Crystal record: Nb2Pd7 (C2/m)

This crystal was built from Nb2Ni7 (C2/m; itself a constructed crystal) by replacing Ni by Pd.

We optimised the atoms and lattice with plane-wave r2SCAN in VASP, keeping the symmetry. For comparison we relaxed it with PBEsol (VASP) and the machine-learned potential PET-OMat-S.

Computing times, on virtual CPUs of a shared AMD EPYC server
Method | k-points | One run
r2SCAN (VASP) | 9×9×6 | 3.7 min on 16 CPUs
PBEsol (VASP) | 9×9×6 | 3 min on 4 CPUs
PET-OMat-S | n/a | under 1 s on 1 CPU
One run is the wall time to compute the 9-atom cell from scratch, at fixed geometry with those k-points, plus any analysis of its bands, orbitals and charges, which differs between methods.

To within 0.02 Å, the relaxed crystal has the higher symmetry Fmmm. A machine-learned potential finds that this structure, once disturbed, distorts and gains at least 192 meV per atom. In a test of crystals so near a higher symmetry, about one in twenty had stopped over 1 meV per atom short of its minimum. The density of states is a broadened average over interpolated bands, and can be 20% or more from the value at the Fermi level itself.

data_Nb2Pd7
_symmetry_space_group_name_H-M 'C2/m'
_symmetry_Int_Tables_number 12
_cell_length_a 4.892
_cell_length_b 9.211
_cell_length_c 6.748
_cell_angle_alpha 90
_cell_angle_beta 111.25
_cell_angle_gamma 90
loop_
_atom_site_label
_atom_site_fract_x
_atom_site_fract_y
_atom_site_fract_z
Pd1 0 0 0
Pd2 0.25 0.25 0
Pd3 0.1835 0.1451 0.3672
Nb1 0.6277 0 0.2553

Method | Formation energy (eV/atom) | Volume per atom (Å³) | Bulk modulus (GPa) | Density of states at E_F (states/eV per atom)
r2SCAN | −0.183 | 15.74 | n/a | 0.62
PBEsol | −0.197 | 15.35 | n/a | 0.63
PET-OMat-S | −0.172 | 16.09 | 176 | n/a

It has no band gap in r2SCAN, and the states at the Fermi level are mainly Pd d and Nb d.

At 0 K, PET-OMat-S finds it unstable, with imaginary vibration at the zone centre (down to 109i cm⁻¹).